Relaxed structures from a DFT study of these cases:
- a 2-atom Al cluster on α-cristobalite SiO2(101) with 4.9 F per nm²
- a single Al adatom on α-cristobalite SiO2(101) with 4.9 F per nm²
- a 3-atom Al cluster on α-cristobalite SiO2(101) with 4.9 F per nm²
- a 4-atom Al cluster on α-cristobalite SiO2(101) with 4.9 F per nm²
- a 5-atom Al cluster on α-cristobalite SiO2(101) with 4.9 F per nm²
- a 6-atom Al cluster on α-cristobalite SiO2(101) with 4.9 F per nm²

They can include metastable forms and reference structures, such as a clean host or a free molecule. Learned potentials proposed many of the starting structures, and made any amorphous part.

A slab (Al3F8H8O56Si32, net moment 1 μB), relaxed in r2SCAN+rVV10 with the first 40 atoms held:
107
Lattice="12.8567 0 0 -2.0524 12.6918 0 0 0 26.7" pbc="T T F"
H 7.08 2.814 2
H 3.353 5.987 2
H -0.375 9.16 2
H 8.755 12.333 2
H 1.73 0.184 2.474
H 10.859 3.357 2.474
H 7.132 6.53 2.474
H 3.405 9.703 2.474
O 5.86 1.102 3.332
O 2.133 4.275 3.332
O 11.262 7.448 3.332
O 7.535 10.621 3.332
Si 6.589 2.542 3.355
Si 2.862 5.715 3.355
Si -0.866 8.888 3.355
Si 8.264 12.061 3.355
Si 2.254 0.294 3.843
O 9.267 0.518 3.774
Si 11.383 3.467 3.843
O 5.539 3.691 3.774
Si 7.656 6.64 3.843
O 1.812 6.864 3.774
Si 3.929 9.813 3.843
O 10.941 10.037 3.774
O 0 2.816 3.898
O 9.129 5.989 3.898
O 5.402 9.162 3.898
O 1.675 12.335 3.898
Si 5.232 0.017 4.345
O 2.383 1.84 4.29
Si 1.505 3.19 4.345
O 11.512 5.013 4.29
Si 10.634 6.363 4.345
O 7.785 8.186 4.29
Si 6.907 9.536 4.345
O 4.058 11.359 4.29
O 7.806 2.578 4.414
O 4.078 5.75 4.414
O 0.351 8.923 4.414
O 9.48 12.096 4.414
Si 9.103 1.719 4.846
Si 5.377 4.892 4.847
Si 1.649 8.065 4.845
Si 10.778 11.238 4.846
O 10.409 2.672 4.866
O 6.68 5.848 4.866
O 2.953 9.02 4.867
O -0.774 12.193 4.867
O 5.259 0.645 5.835
O 1.534 3.819 5.834
O 10.668 6.999 5.831
O 6.939 10.164 5.833
O 8.898 1.13 6.333
O 5.181 4.299 6.333
O 1.446 7.47 6.331
O 10.576 10.643 6.331
Si 4.708 0.369 7.326
O 0.243 2.103 7.319
Si 0.979 3.542 7.322
O 9.377 5.265 7.286
Si 10.107 6.708 7.315
O 5.631 8.455 7.313
Si 6.377 9.888 7.32
O 1.907 11.629 7.321
O 3.666 1.528 7.741
O -0.069 4.697 7.732
O 9.055 7.858 7.732
O 5.332 11.045 7.726
Si 9.511 1.274 7.824
Si 5.788 4.456 7.826
Si 2.053 7.622 7.822
Si -1.674 10.79 7.823
O 10.984 0.617 7.88
O 7.26 3.802 7.899
O 3.522 6.959 7.894
O -0.203 10.132 7.894
O 5.931 6.012 8.239
O 2.2 9.176 8.238
O -1.53 12.343 8.244
Si 12.489 0.988 8.307
O 9.654 2.826 8.25
Si 8.772 4.169 8.303
Si 5.031 7.34 8.308
Si 1.306 10.51 8.31
O 5.922 0.401 8.387
O 2.189 3.583 8.386
O 11.316 6.748 8.383
O 7.59 9.918 8.384
O 8.542 0.477 8.83
Si 3.499 2.739 8.796
O 4.788 3.693 8.829
Si -0.234 5.903 8.794
O 1.066 6.849 8.832
Si 8.895 9.067 8.791
O 10.197 10.01 8.829
Si 5.175 12.247 8.797
F 8.857 4.794 9.747
F 12.52 1.555 9.774
F 5.068 7.91 9.774
F 1.345 11.075 9.778
F 3.281 2.157 10.238
F -0.44 5.314 10.232
F 8.689 8.48 10.23
F 4.97 11.626 10.224
Al 6.513 3.888 12.2
Al 8.386 2.217 12.312
Al 6.009 1.442 12.434

A slab (Al3F8H8O56Si32, net moment 1 μB), relaxed in r2SCAN+rVV10 with the first 40 atoms held:
107
Lattice="12.8567 0 0 -2.0524 12.6918 0 0 0 26.7" pbc="T T F"
H 7.08 2.814 2
H 3.353 5.987 2
H -0.375 9.16 2
H 8.755 12.333 2
H 1.73 0.184 2.474
H 10.859 3.357 2.474
H 7.132 6.53 2.474
H 3.405 9.703 2.474
O 5.86 1.102 3.332
O 2.133 4.275 3.332
O 11.262 7.448 3.332
O 7.535 10.621 3.332
Si 6.589 2.542 3.355
Si 2.862 5.715 3.355
Si -0.866 8.888 3.355
Si 8.264 12.061 3.355
Si 2.254 0.294 3.843
O 9.267 0.518 3.774
Si 11.383 3.467 3.843
O 5.539 3.691 3.774
Si 7.656 6.64 3.843
O 1.812 6.864 3.774
Si 3.929 9.813 3.843
O 10.941 10.037 3.774
O 0 2.816 3.898
O 9.129 5.989 3.898
O 5.402 9.162 3.898
O 1.675 12.335 3.898
Si 5.232 0.017 4.345
O 2.383 1.84 4.29
Si 1.505 3.19 4.345
O 11.512 5.013 4.29
Si 10.634 6.363 4.345
O 7.785 8.186 4.29
Si 6.907 9.536 4.345
O 4.058 11.359 4.29
O 7.806 2.578 4.414
O 4.078 5.75 4.414
O 0.351 8.923 4.414
O 9.48 12.096 4.414
Si 9.104 1.719 4.845
Si 5.377 4.892 4.845
Si 1.649 8.065 4.845
Si 10.778 11.239 4.847
O 10.408 2.674 4.865
O 6.68 5.847 4.866
O 2.953 9.02 4.866
O -0.774 12.192 4.865
O 5.262 0.645 5.834
O 1.535 3.822 5.833
O 10.667 6.988 5.835
O 6.935 10.164 5.835
O 8.903 1.128 6.33
O 5.174 4.299 6.331
O 1.447 7.471 6.33
O 10.574 10.654 6.335
Si 4.692 0.367 7.317
O 0.23 2.098 7.29
Si 0.968 3.536 7.316
O 9.348 5.282 7.31
Si 10.097 6.714 7.318
O 5.619 8.45 7.301
Si 6.37 9.882 7.319
O 1.889 11.628 7.301
O 3.651 1.532 7.72
O -0.077 4.695 7.727
O 9.053 7.876 7.715
O 5.325 11.041 7.731
Si 9.503 1.282 7.825
Si 5.772 4.452 7.826
Si 2.043 7.624 7.826
Si -1.684 10.8 7.831
O 10.973 0.626 7.903
O 7.241 3.79 7.908
O 3.512 6.963 7.912
O -0.214 10.139 7.903
O 9.647 2.836 8.241
O 5.915 6.006 8.242
O 2.187 9.179 8.239
Si 12.483 1.002 8.309
Si 8.753 4.169 8.311
Si 5.025 7.342 8.307
Si 1.297 10.516 8.305
O -1.541 12.352 8.258
O 5.893 0.391 8.392
O 2.175 3.573 8.387
O 11.301 6.742 8.391
O 7.573 9.908 8.392
O 8.495 0.518 8.819
Si 3.485 2.729 8.791
O 4.782 3.68 8.832
Si -0.244 5.897 8.792
O 1.05 6.851 8.829
Si 8.889 9.071 8.792
O 10.192 10.009 8.829
Si 5.158 12.248 8.79
F 12.564 1.631 9.749
F 8.802 4.742 9.774
F 5.083 7.925 9.767
F 1.355 11.094 9.766
F 3.286 2.133 10.226
F -0.445 5.302 10.228
F 8.692 8.447 10.219
F 4.957 11.662 10.232
Al 9.818 0.72 12.232
Al 7.797 10.899 12.399
Al 9.934 12.177 12.569

A slab (Al3F8H8O56Si32, net moment 1 μB), relaxed in r2SCAN+rVV10 with the first 40 atoms held:
107
Lattice="12.8567 0 0 -2.0524 12.6918 0 0 0 26.7" pbc="T T F"
H 7.08 2.814 2
H 3.353 5.987 2
H -0.375 9.16 2
H 8.755 12.333 2
H 1.73 0.184 2.474
H 10.859 3.357 2.474
H 7.132 6.53 2.474
H 3.405 9.703 2.474
O 5.86 1.102 3.332
O 2.133 4.275 3.332
O 11.262 7.448 3.332
O 7.535 10.621 3.332
Si 6.589 2.542 3.355
Si 2.862 5.715 3.355
Si -0.866 8.888 3.355
Si 8.264 12.061 3.355
Si 2.254 0.294 3.843
O 9.267 0.518 3.774
Si 11.383 3.467 3.843
O 5.539 3.691 3.774
Si 7.656 6.64 3.843
O 1.812 6.864 3.774
Si 3.929 9.813 3.843
O 10.941 10.037 3.774
O 0 2.816 3.898
O 9.129 5.989 3.898
O 5.402 9.162 3.898
O 1.675 12.335 3.898
Si 5.232 0.017 4.345
O 2.383 1.84 4.29
Si 1.505 3.19 4.345
O 11.512 5.013 4.29
Si 10.634 6.363 4.345
O 7.785 8.186 4.29
Si 6.907 9.536 4.345
O 4.058 11.359 4.29
O 7.806 2.578 4.414
O 4.078 5.75 4.414
O 0.351 8.923 4.414
O 9.48 12.096 4.414
Si 9.104 1.718 4.845
Si 5.376 4.892 4.846
Si 1.65 8.065 4.846
Si 10.778 11.238 4.846
O 10.408 2.673 4.866
O 6.68 5.846 4.866
O 2.953 9.02 4.865
O -0.774 12.192 4.866
O 5.261 0.647 5.833
O 1.536 3.82 5.833
O 10.664 6.993 5.833
O 6.939 10.169 5.832
O 8.901 1.124 6.33
O 5.173 4.299 6.331
O 1.453 7.473 6.333
O 10.576 10.644 6.332
Si 4.707 0.374 7.323
O 0.24 2.111 7.321
Si 0.982 3.546 7.322
O 9.367 5.285 7.32
Si 10.107 6.721 7.322
O 5.647 8.454 7.312
Si 6.383 9.893 7.321
O 1.913 11.631 7.322
O 3.661 1.532 7.731
O -0.067 4.703 7.729
O 9.063 7.879 7.732
O 5.338 11.049 7.732
Si 9.512 1.277 7.82
Si 5.786 4.45 7.821
Si 2.061 7.629 7.825
Si -1.669 10.797 7.822
O 10.983 0.618 7.887
O 7.257 3.79 7.885
O 3.533 6.972 7.894
O -0.199 10.137 7.888
O 9.659 2.832 8.233
O 5.932 6.003 8.238
O 2.203 9.182 8.239
O -1.524 12.351 8.236
Si 12.491 0.993 8.308
Si 8.764 4.165 8.307
Si 5.043 7.342 8.309
Si 1.308 10.514 8.313
O 5.923 0.414 8.383
O 2.196 3.588 8.384
O 11.32 6.757 8.385
O 7.597 9.934 8.383
O 8.529 0.506 8.834
Si 3.5 2.736 8.797
O 4.807 3.671 8.833
Si -0.229 5.91 8.789
O 1.07 6.853 8.828
Si 8.901 9.084 8.796
O 10.203 10.025 8.835
Si 5.174 12.255 8.795
F 12.524 1.559 9.775
F 8.8 4.727 9.774
F 5.107 7.923 9.77
F 1.339 11.083 9.776
F 3.289 2.143 10.231
F -0.441 5.313 10.226
F 8.691 8.493 10.231
F 4.967 11.667 10.231
Al 3.159 5.68 11.739
Al 1.143 5.761 13.263
Al 3.302 6.771 13.998

A slab (Al3F8H8O56Si32, net moment 1 μB), relaxed in r2SCAN+rVV10 with the first 40 atoms held:
107
Lattice="12.8567 0 0 -2.0524 12.6918 0 0 0 26.7" pbc="T T F"
H 7.08 2.814 2
H 3.353 5.987 2
H -0.375 9.16 2
H 8.755 12.333 2
H 1.73 0.184 2.474
H 10.859 3.357 2.474
H 7.132 6.53 2.474
H 3.405 9.703 2.474
O 5.86 1.102 3.332
O 2.133 4.275 3.332
O 11.262 7.448 3.332
O 7.535 10.621 3.332
Si 6.589 2.542 3.355
Si 2.862 5.715 3.355
Si -0.866 8.888 3.355
Si 8.264 12.061 3.355
Si 2.254 0.294 3.843
O 9.267 0.518 3.774
Si 11.383 3.467 3.843
O 5.539 3.691 3.774
Si 7.656 6.64 3.843
O 1.812 6.864 3.774
Si 3.929 9.813 3.843
O 10.941 10.037 3.774
O 0 2.816 3.898
O 9.129 5.989 3.898
O 5.402 9.162 3.898
O 1.675 12.335 3.898
Si 5.232 0.017 4.345
O 2.383 1.84 4.29
Si 1.505 3.19 4.345
O 11.512 5.013 4.29
Si 10.634 6.363 4.345
O 7.785 8.186 4.29
Si 6.907 9.536 4.345
O 4.058 11.359 4.29
O 7.806 2.578 4.414
O 4.078 5.75 4.414
O 0.351 8.923 4.414
O 9.48 12.096 4.414
Si 9.103 1.719 4.845
Si 5.376 4.892 4.845
Si 1.649 8.064 4.846
Si 10.779 11.238 4.847
O 10.408 2.673 4.866
O 6.68 5.846 4.866
O 2.953 9.019 4.866
O -0.775 12.193 4.865
O 5.265 0.652 5.831
O 1.535 3.822 5.832
O 10.665 6.992 5.833
O 6.935 10.165 5.833
O 8.898 1.124 6.33
O 5.173 4.297 6.33
O 1.446 7.469 6.33
O 10.586 10.647 6.335
Si 4.707 0.372 7.318
O 0.231 2.116 7.311
Si 0.977 3.55 7.321
O 9.367 5.287 7.324
Si 10.111 6.721 7.323
O 5.64 8.457 7.322
Si 6.379 9.893 7.323
O 1.916 11.628 7.301
O 3.66 1.528 7.731
O -0.064 4.71 7.733
O 9.065 7.88 7.726
O 5.336 11.052 7.732
Si 9.507 1.279 7.821
Si 5.784 4.45 7.82
Si 2.058 7.624 7.82
Si -1.665 10.803 7.829
O 10.978 0.618 7.886
O 7.255 3.79 7.887
O 3.528 6.962 7.886
O -0.193 10.147 7.907
O 9.656 2.833 8.234
O 5.929 6.003 8.235
O 2.208 9.179 8.228
O -1.527 12.36 8.239
Si 12.484 1 8.301
Si 8.762 4.166 8.31
Si 5.035 7.337 8.309
Si 1.321 10.517 8.306
O 5.918 0.412 8.383
O 2.191 3.582 8.384
O 11.324 6.763 8.385
O 7.595 9.934 8.383
O 8.523 0.509 8.834
Si 3.498 2.734 8.791
O 4.799 3.676 8.832
Si -0.228 5.914 8.799
O 1.075 6.855 8.836
Si 8.9 9.083 8.79
O 10.2 10.028 8.832
Si 5.17 12.255 8.797
F 12.519 1.579 9.764
F 8.794 4.727 9.777
F 5.069 7.899 9.776
F 1.396 11.099 9.765
F 3.29 2.145 10.23
F -0.437 5.32 10.232
F 8.69 8.486 10.225
F 4.963 11.667 10.233
Al -0.805 12.466 12.236
Al 10.266 10.757 12.534
Al -1.013 11.274 14.432

A slab (Al3F8H8O56Si32, net moment 1 μB), relaxed in r2SCAN+rVV10 with the first 40 atoms held:
107
Lattice="12.8567 0 0 -2.0524 12.6918 0 0 0 26.7" pbc="T T F"
H 7.08 2.814 2
H 3.353 5.987 2
H -0.375 9.16 2
H 8.755 12.333 2
H 1.73 0.184 2.474
H 10.859 3.357 2.474
H 7.132 6.53 2.474
H 3.405 9.703 2.474
O 5.86 1.102 3.332
O 2.133 4.275 3.332
O 11.262 7.448 3.332
O 7.535 10.621 3.332
Si 6.589 2.542 3.355
Si 2.862 5.715 3.355
Si -0.866 8.888 3.355
Si 8.264 12.061 3.355
Si 2.254 0.294 3.843
O 9.267 0.518 3.774
Si 11.383 3.467 3.843
O 5.539 3.691 3.774
Si 7.656 6.64 3.843
O 1.812 6.864 3.774
Si 3.929 9.813 3.843
O 10.941 10.037 3.774
O 0 2.816 3.898
O 9.129 5.989 3.898
O 5.402 9.162 3.898
O 1.675 12.335 3.898
Si 5.232 0.017 4.345
O 2.383 1.84 4.29
Si 1.505 3.19 4.345
O 11.512 5.013 4.29
Si 10.634 6.363 4.345
O 7.785 8.186 4.29
Si 6.907 9.536 4.345
O 4.058 11.359 4.29
O 7.806 2.578 4.414
O 4.078 5.75 4.414
O 0.351 8.923 4.414
O 9.48 12.096 4.414
Si 9.104 1.719 4.844
Si 5.375 4.889 4.849
Si 1.649 8.065 4.844
Si 10.779 11.239 4.844
O 10.407 2.673 4.865
O 6.678 5.845 4.865
O 2.953 9.02 4.864
O -0.774 12.192 4.865
O 5.253 0.652 5.827
O 1.539 3.834 5.823
O 10.668 7.007 5.826
O 6.942 10.171 5.83
O 8.904 1.125 6.33
O 5.188 4.288 6.342
O 1.449 7.476 6.331
O 10.577 10.654 6.333
Si 4.705 0.441 7.33
O 0.251 2.137 7.326
Si 1.01 3.568 7.322
O 9.346 5.315 7.296
Si 10.106 6.741 7.313
O 5.611 8.512 7.336
Si 6.386 9.929 7.323
O 1.909 11.695 7.384
O 3.694 1.631 7.71
O -0.041 4.731 7.72
O 9.073 7.909 7.721
O 5.361 11.107 7.72
Si 9.526 1.302 7.812
Si 5.805 4.493 7.817
Si 2.053 7.649 7.821
Si -1.666 10.817 7.819
O 10.995 0.638 7.882
O 7.265 3.821 7.946
O 3.521 6.985 7.905
O -0.194 10.16 7.885
O 9.677 2.861 8.197
O 5.937 6.054 8.186
O 2.208 9.209 8.213
O -1.516 12.372 8.233
Si 12.501 1.016 8.303
Si 8.791 4.197 8.313
Si 5.029 7.374 8.309
Si 1.309 10.537 8.319
O 5.954 0.481 8.355
O 2.224 3.613 8.373
O 11.318 6.766 8.376
O 7.601 9.955 8.383
O 8.548 0.55 8.847
Si -0.226 5.928 8.784
O 1.061 6.893 8.839
Si 8.907 9.106 8.792
O 10.208 10.051 8.837
Si 5.186 12.309 8.782
O 4.817 3.745 8.902
Si 3.422 2.654 8.986
F 12.532 1.572 9.776
F 8.919 4.757 9.77
F 5.075 7.899 9.789
F 1.324 11.041 9.813
F -0.437 5.332 10.218
F 8.699 8.513 10.225
F 4.952 11.713 10.213
Al 5.061 3.576 10.832
F 6.331 4.62 11.001
Al 3.748 1.457 11.238
Al 2.36 3.486 11.61

A slab (Al3F8H8O56Si32, net moment 1 μB), relaxed in PBEsol with the first 40 atoms held:
107
Lattice="12.8567 0 0 -2.0524 12.6918 0 0 0 26.7" pbc="T T F"
H 7.08 2.814 2
H 3.353 5.987 2
H -0.375 9.16 2
H 8.755 12.333 2
H 1.73 0.184 2.474
H 10.859 3.357 2.474
H 7.132 6.53 2.474
H 3.405 9.703 2.474
O 5.86 1.102 3.332
O 2.133 4.275 3.332
O 11.262 7.448 3.332
O 7.535 10.621 3.332
Si 6.589 2.542 3.355
Si 2.862 5.715 3.355
Si -0.866 8.888 3.355
Si 8.264 12.061 3.355
Si 2.254 0.294 3.843
O 9.267 0.518 3.774
Si 11.383 3.467 3.843
O 5.539 3.691 3.774
Si 7.656 6.64 3.843
O 1.812 6.864 3.774
Si 3.929 9.813 3.843
O 10.941 10.037 3.774
O 0 2.816 3.898
O 9.129 5.989 3.898
O 5.402 9.162 3.898
O 1.675 12.335 3.898
Si 5.232 0.017 4.345
O 2.383 1.84 4.29
Si 1.505 3.19 4.345
O 11.512 5.013 4.29
Si 10.634 6.363 4.345
O 7.785 8.186 4.29
Si 6.907 9.536 4.345
O 4.058 11.359 4.29
O 7.806 2.578 4.414
O 4.078 5.75 4.414
O 0.351 8.923 4.414
O 9.48 12.096 4.414
Si 9.106 1.718 4.859
O 10.415 2.674 4.883
Si 5.38 4.891 4.859
O 6.686 5.85 4.882
Si 1.652 8.064 4.858
O 2.959 9.021 4.883
Si 10.781 11.237 4.858
O -0.768 12.194 4.883
O 5.258 0.638 5.847
O 1.533 3.812 5.846
O 10.667 6.993 5.843
O 6.938 10.158 5.846
O 8.9 1.136 6.357
O 5.183 4.305 6.357
O 1.448 7.475 6.354
O 10.578 10.648 6.354
Si 0.984 3.551 7.348
O 9.375 5.274 7.338
Si 10.112 6.717 7.34
Si 6.383 9.898 7.346
Si 4.714 0.379 7.351
O 0.241 2.112 7.371
O 5.628 8.464 7.365
O 1.904 11.638 7.372
O -0.067 4.716 7.749
O 9.057 7.877 7.749
O 5.334 11.064 7.743
O 3.668 1.547 7.759
O 10.988 0.607 7.915
Si 9.517 1.282 7.854
O 7.264 3.792 7.934
Si 5.794 4.465 7.857
O 3.527 6.949 7.929
Si 2.06 7.63 7.853
O -0.198 10.121 7.929
Si -1.668 10.799 7.853
O 9.676 2.835 8.293
O 5.953 6.021 8.282
O 2.222 9.185 8.28
O -1.507 12.352 8.286
O 5.93 0.43 8.418
Si 12.491 0.992 8.364
O 2.198 3.611 8.418
Si 8.774 4.172 8.359
O 11.324 6.777 8.415
Si 5.033 7.344 8.364
O 7.599 9.947 8.415
Si 1.308 10.513 8.366
Si 3.503 2.751 8.831
Si -0.229 5.915 8.828
Si 8.9 9.079 8.826
Si 5.18 12.259 8.832
O 8.551 0.493 8.879
O 4.798 3.709 8.878
O 1.075 6.865 8.882
O 10.207 10.026 8.878
F 12.511 1.541 9.845
F 8.848 4.78 9.818
F 5.059 7.896 9.845
F 1.336 11.06 9.849
F 3.278 2.164 10.278
F -0.444 5.322 10.272
F 8.685 8.488 10.271
F 4.966 11.633 10.265
Al 6.506 3.885 12.256
Al 8.38 2.214 12.368
Al 6.002 1.439 12.49

A slab (Al3F8H8O56Si32, net moment 1 μB), relaxed in rev-vdW-DF2 with the first 40 atoms held:
107
Lattice="12.8567 0 0 -2.0524 12.6918 0 0 0 26.7" pbc="T T F"
H 7.08 2.814 2
H 3.353 5.987 2
H -0.375 9.16 2
H 8.755 12.333 2
H 1.73 0.184 2.474
H 10.859 3.357 2.474
H 7.132 6.53 2.474
H 3.405 9.703 2.474
O 5.86 1.102 3.332
O 2.133 4.275 3.332
O 11.262 7.448 3.332
O 7.535 10.621 3.332
Si 6.589 2.542 3.355
Si 2.862 5.715 3.355
Si -0.866 8.888 3.355
Si 8.264 12.061 3.355
Si 2.254 0.294 3.843
O 9.267 0.518 3.774
Si 11.383 3.467 3.843
O 5.539 3.691 3.774
Si 7.656 6.64 3.843
O 1.812 6.864 3.774
Si 3.929 9.813 3.843
O 10.941 10.037 3.774
O 0 2.816 3.898
O 9.129 5.989 3.898
O 5.402 9.162 3.898
O 1.675 12.335 3.898
Si 5.232 0.017 4.345
O 2.383 1.84 4.29
Si 1.505 3.19 4.345
O 11.512 5.013 4.29
Si 10.634 6.363 4.345
O 7.785 8.186 4.29
Si 6.907 9.536 4.345
O 4.058 11.359 4.29
O 7.806 2.578 4.414
O 4.078 5.75 4.414
O 0.351 8.923 4.414
O 9.48 12.096 4.414
Si 9.105 1.715 4.865
O 10.416 2.673 4.892
Si 5.378 4.888 4.865
O 6.688 5.849 4.891
Si 1.65 8.061 4.864
O 2.961 9.021 4.892
Si 10.779 11.234 4.864
O -0.767 12.193 4.892
O 5.259 0.649 5.847
O 1.534 3.823 5.846
O 10.667 7.003 5.843
O 6.938 10.168 5.846
O 8.888 1.116 6.358
O 5.17 4.286 6.358
O 1.437 7.457 6.356
O 10.567 10.63 6.356
Si 4.694 0.371 7.343
O 0.231 2.091 7.333
Si 0.964 3.542 7.339
O 9.363 5.255 7.3
Si 10.091 6.709 7.331
O 5.618 8.443 7.328
Si 6.362 9.889 7.337
O 1.897 11.617 7.337
O 3.632 1.531 7.75
O -0.102 4.699 7.742
O 9.023 7.862 7.742
O 5.299 11.049 7.735
O 10.983 0.575 7.914
Si 9.51 1.257 7.858
O 7.258 3.756 7.929
Si 5.787 4.437 7.86
O 3.523 6.918 7.928
Si 2.053 7.604 7.857
O -0.203 10.091 7.928
Si -1.675 10.774 7.858
Si 12.491 0.976 8.346
O 9.681 2.817 8.287
Si 8.773 4.155 8.339
O 5.956 5.999 8.278
Si 5.034 7.326 8.346
O 2.225 9.165 8.28
Si 1.308 10.497 8.349
O -1.505 12.333 8.286
O 5.902 0.42 8.426
O 2.169 3.599 8.426
O 11.294 6.763 8.423
O 7.568 9.934 8.425
Si 3.476 2.732 8.834
Si -0.256 5.896 8.831
Si 8.873 9.062 8.829
Si 5.153 12.241 8.834
O 8.532 0.472 8.881
O 4.783 3.683 8.882
O 1.057 6.841 8.882
O 10.188 10.004 8.879
F 12.52 1.556 9.822
F 8.85 4.791 9.793
F 5.07 7.907 9.822
F 1.345 11.074 9.826
F 3.252 2.131 10.281
F -0.468 5.289 10.275
F 8.661 8.457 10.274
F 4.939 11.603 10.267
Al 6.542 3.9 12.307
Al 8.427 2.2 12.418
Al 6.02 1.436 12.532

A slab (Al3F8H8O56Si32, net moment 1 μB), relaxed in PBEsol with the first 40 atoms held:
107
Lattice="12.8567 0 0 -2.0524 12.6918 0 0 0 26.7" pbc="T T F"
H 7.08 2.814 2
H 3.353 5.987 2
H -0.375 9.16 2
H 8.755 12.333 2
H 1.73 0.184 2.474
H 10.859 3.357 2.474
H 7.132 6.53 2.474
H 3.405 9.703 2.474
O 5.86 1.102 3.332
O 2.133 4.275 3.332
O 11.262 7.448 3.332
O 7.535 10.621 3.332
Si 6.589 2.542 3.355
Si 2.862 5.715 3.355
Si -0.866 8.888 3.355
Si 8.264 12.061 3.355
Si 2.254 0.294 3.843
O 9.267 0.518 3.774
Si 11.383 3.467 3.843
O 5.539 3.691 3.774
Si 7.656 6.64 3.843
O 1.812 6.864 3.774
Si 3.929 9.813 3.843
O 10.941 10.037 3.774
O 0 2.816 3.898
O 9.129 5.989 3.898
O 5.402 9.162 3.898
O 1.675 12.335 3.898
Si 5.232 0.017 4.345
O 2.383 1.84 4.29
Si 1.505 3.19 4.345
O 11.512 5.013 4.29
Si 10.634 6.363 4.345
O 7.785 8.186 4.29
Si 6.907 9.536 4.345
O 4.058 11.359 4.29
O 7.806 2.578 4.414
O 4.078 5.75 4.414
O 0.351 8.923 4.414
O 9.48 12.096 4.414
Si 9.107 1.718 4.858
O 10.414 2.675 4.883
Si 5.379 4.891 4.858
O 6.687 5.848 4.883
Si 1.653 8.064 4.859
O 2.959 9.022 4.882
Si 10.781 11.237 4.859
O -0.768 12.194 4.882
O 5.26 0.64 5.845
O 1.536 3.812 5.846
O 10.664 6.986 5.846
O 6.937 10.161 5.845
O 8.903 1.129 6.354
O 5.175 4.304 6.354
O 1.454 7.476 6.356
O 10.578 10.649 6.355
Si 4.712 0.381 7.348
Si 0.989 3.552 7.348
Si 10.116 6.727 7.348
Si 6.389 9.899 7.346
O 0.239 2.117 7.372
O 9.366 5.292 7.369
O 5.643 8.461 7.363
O 1.91 11.638 7.37
O 3.665 1.55 7.749
O 9.069 7.895 7.749
O 5.34 11.065 7.749
O -0.061 4.719 7.75
O 10.987 0.606 7.921
Si 9.519 1.285 7.85
O 7.261 3.778 7.92
Si 5.792 4.457 7.85
O 3.535 6.958 7.931
Si 2.066 7.637 7.855
O -0.195 10.126 7.923
Si -1.663 10.805 7.852
O 9.681 2.84 8.277
O 5.952 6.012 8.28
O 2.224 9.191 8.281
O -1.503 12.36 8.28
O 5.931 0.439 8.414
Si 12.491 0.995 8.364
O 2.204 3.613 8.417
Si 8.765 4.167 8.362
O 11.33 6.783 8.419
Si 5.043 7.344 8.365
O 7.605 9.959 8.415
Si 1.309 10.518 8.368
Si 3.506 2.745 8.833
Si -0.222 5.92 8.826
Si 8.907 9.093 8.828
Si 5.179 12.265 8.829
O 8.538 0.519 8.881
O 4.815 3.688 8.882
O 1.083 6.865 8.88
O 10.212 10.039 8.882
F 12.515 1.544 9.845
F 8.791 4.714 9.843
F 5.091 7.901 9.844
F 1.331 11.071 9.845
F 3.285 2.146 10.273
F -0.436 5.32 10.271
F 8.691 8.498 10.271
F 4.965 11.671 10.271
Al 3.124 5.693 11.882
Al 1.104 5.791 13.388
Al 3.255 6.808 14.129
